Relaxed surfaces of La2Ni5P5 (I4/mmm)

Miller indices refer to the conventional cell with roughly a = 3.9 Å, c = 51.9 Å. A slab's termination, or an adsorbate's site, needn't be the most stable one. Unless it was free, the lattice is the bulk crystal's, which may come from another functional.

A (001) slab (4 La, 10 Ni and 10 P atoms), relaxed in r2SCAN:
24
Lattice="3.8449 0 0 0 3.8449 0 0 0 39.5969" pbc="T T F"
P 0 0 7.83
Ni 1.922 0 8.897
Ni 0 1.922 8.897
P 1.922 1.922 10.033
La 0 0 11.675
P 1.922 1.922 13.227
Ni 1.922 0 14.366
Ni 0 1.922 14.366
P 0 0 15.503
La 1.922 1.922 17.082
P 0 0 18.661
Ni 1.922 0 19.798
Ni 0 1.922 19.798
P 1.922 1.922 20.936
La 0 0 22.515
P 1.922 1.922 24.094
Ni 1.922 0 25.23
Ni 0 1.922 25.23
P 0 0 26.37
La 1.922 1.922 27.921
P 0 0 29.564
Ni 1.922 0 30.7
Ni 0 1.922 30.7
P 1.922 1.922 31.767

A (1 0 15) slab (20 La, 50 Ni and 50 P atoms), relaxed in r2SCAN:
120
Lattice="3.8449 0 0 -1.9224 38.9118 0 0 0 27.8911" pbc="T T F"
P 1.922 8.904 8.591
P 0 16.747 8.574
P 1.922 24.549 8.551
Ni 1.922 26.777 8.606
P 0 1.124 8.671
Ni 0 3.315 8.731
La 0 6.611 8.702
Ni 1.922 11.161 8.705
La 1.922 14.449 8.685
Ni 0 18.999 8.691
La 0 22.274 8.674
P 0 27.681 8.796
P 1.922 4.256 9.03
P 0 12.101 9
P 1.922 19.939 8.981
P 0 32.305 9.025
La 1.922 30.021 9.058
Ni 0 34.484 9.112
Ni 0 9.722 9.292
Ni 1.922 17.565 9.284
Ni 0 25.391 9.282
Ni 1.922 1.852 9.354
P 1.922 35.338 9.409
Ni 1.922 33.096 9.847
Ni 0 0.084 10.629
Ni 1.922 7.965 10.707
Ni 0 15.837 10.69
Ni 1.922 23.736 10.679
P 0 13.623 10.94
P 1.922 21.514 10.936
P 1.922 5.745 10.961
P 1.922 36.808 10.985
Ni 0 31.713 11.174
P 1.922 0.872 11.418
P 0 8.766 11.416
P 1.922 16.629 11.411
P 0 24.53 11.423
P 0 29.479 11.413
La 0 3.36 11.511
La 1.922 11.212 11.476
La 0 19.09 11.464
La 1.922 27.006 11.485
Ni 0 6.519 11.831
Ni 1.922 14.383 11.817
Ni 0 22.27 11.815
Ni 0 37.586 11.816
P 1.922 32.432 11.972
Ni 1.922 30.224 12.32
Ni 1.922 5.218 13.145
Ni 0 13.076 13.122
Ni 1.922 20.945 13.108
Ni 1.922 36.178 13.108
P 1.922 33.998 13.475
Ni 0 28.839 13.581
P 1.922 3.039 13.895
P 0 10.905 13.881
La 0 16.265 13.938
P 1.922 18.762 13.86
La 1.922 24.131 13.92
P 0 26.606 13.919
La 0 0.534 13.971
P 0 5.903 14.031
La 1.922 8.4 13.953
P 1.922 13.76 14.01
P 0 21.626 13.996
P 0 36.971 13.972
Ni 0 34.737 14.31
P 1.922 29.579 14.416
Ni 0 19.447 14.746
Ni 0 3.72 14.783
Ni 1.922 11.588 14.769
Ni 1.922 27.399 14.783
Ni 1.922 33.352 15.571
P 1.922 31.145 15.919
Ni 1.922 2.395 16.077
Ni 0 10.282 16.074
Ni 1.922 18.146 16.061
Ni 0 25.99 16.075
La 1.922 5.575 16.427
La 0 13.453 16.415
La 1.922 21.305 16.38
La 1.922 36.571 16.406
P 1.922 0.135 16.468
P 0 8.036 16.48
P 1.922 15.899 16.475
P 0 23.792 16.473
P 0 34.098 16.479
Ni 0 31.863 16.717
P 0 18.92 16.93
P 1.922 26.769 16.907
P 0 3.151 16.955
P 1.922 11.042 16.951
Ni 0 0.929 17.212
Ni 1.922 8.828 17.202
Ni 0 16.7 17.184
Ni 1.922 24.581 17.262
Ni 1.922 30.48 18.045
Ni 0 22.813 18.537
P 1.922 28.239 18.482
Ni 0 7.099 18.607
Ni 1.922 14.943 18.599
Ni 0 38.185 18.609
Ni 0 29.093 18.779
La 1.922 33.556 18.833
P 0 4.726 18.91
P 1.922 12.564 18.891
P 0 20.409 18.861
P 0 31.272 18.866
P 0 35.896 19.095
La 1.922 2.39 19.217
Ni 1.922 5.666 19.2
La 0 10.216 19.206
Ni 0 13.504 19.186
La 1.922 18.054 19.189
Ni 1.922 21.35 19.16
P 1.922 23.541 19.22
P 0 0.115 19.34
P 1.922 7.918 19.317
P 0 15.761 19.3
Ni 1.922 36.8 19.285

A (107) slab (16 La, 40 Ni and 40 P atoms), relaxed in r2SCAN:
96
Lattice="3.8449 0 0 -1.9224 29.3882 0 0 0 30.1893" pbc="T T F"
P 0 29.195 8.107
P 0 5.283 8.425
Ni 0 0.516 8.8
P 1.922 10.595 9.043
Ni 1.922 5.939 9.097
La 1.922 26.958 9.1
La 1.922 2.941 9.288
Ni 0 11.4 9.619
Ni 0 18.869 9.701
P 1.922 19.79 9.735
P 0 24.693 9.822
La 0 8.457 9.946
Ni 1.922 23.753 9.968
P 0 16.741 10.258
Ni 0 29.329 10.394
Ni 0 5.19 10.699
P 1.922 21.7 10.743
Ni 1.922 17.763 10.797
P 0 1.021 10.913
La 1.922 14.574 11
P 1.922 6.235 11.218
Ni 1.922 11.122 11.212
Ni 0 22.757 11.185
P 0 27.348 11.499
P 0 12.147 11.691
P 0 3.221 11.8
Ni 1.922 28.359 12.002
Ni 1.922 4.267 12.338
P 1.922 9.187 12.432
Ni 0 16.937 12.471
La 1.922 25.144 12.565
Ni 0 10.23 12.914
Ni 1.922 21.787 12.929
P 1.922 17.89 13.006
La 1.922 1.25 13.274
P 0 14.906 13.412
La 0 6.929 13.537
P 0 22.81 13.455
Ni 0 27.392 13.756
Ni 0 3.622 14.039
Ni 1.922 15.93 14.036
P 1.922 19.848 13.971
La 1.922 12.611 14.25
P 1.922 28.385 14.268
Ni 0 20.827 14.523
P 1.922 4.566 14.583
Ni 1.922 9.347 14.647
P 0 25.534 15.024
P 0 10.355 15.165
Ni 1.922 26.542 15.542
P 0 1.934 15.607
Ni 0 15.061 15.667
P 1.922 7.503 15.922
La 1.922 23.277 15.94
Ni 1.922 2.878 16.15
P 1.922 16.04 16.219
Ni 1.922 19.958 16.153
Ni 0 8.496 16.433
P 0 13.079 16.734
La 0 28.96 16.653
P 0 20.983 16.777
La 0 5.25 16.916
P 1.922 17.998 17.183
Ni 1.922 14.101 17.26
Ni 0 25.658 17.275
La 1.922 10.744 17.624
Ni 0 18.951 17.718
P 1.922 26.702 17.757
Ni 0 2.233 17.851
Ni 1.922 7.53 18.188
P 1.922 3.279 18.39
P 0 23.741 18.498
P 0 8.541 18.69
P 0 0.265 18.972
Ni 0 13.131 19.004
Ni 1.922 24.767 18.978
La 1.922 21.314 19.189
P 1.922 5.479 19.277
P 1.922 14.188 19.447
Ni 1.922 18.125 19.392
Ni 1.922 1.31 19.491
Ni 0 6.56 19.796
P 0 19.147 19.932
Ni 1.922 12.135 20.221
La 0 27.431 20.243
P 0 11.195 20.367
P 1.922 16.099 20.454
Ni 0 17.019 20.488
Ni 0 24.489 20.571
La 0 3.559 20.901
Ni 0 0.561 21.092
La 1.922 8.93 21.09
P 1.922 25.293 21.146
Ni 1.922 5.984 21.389
P 1.922 1.217 21.765
P 0 6.694 22.083
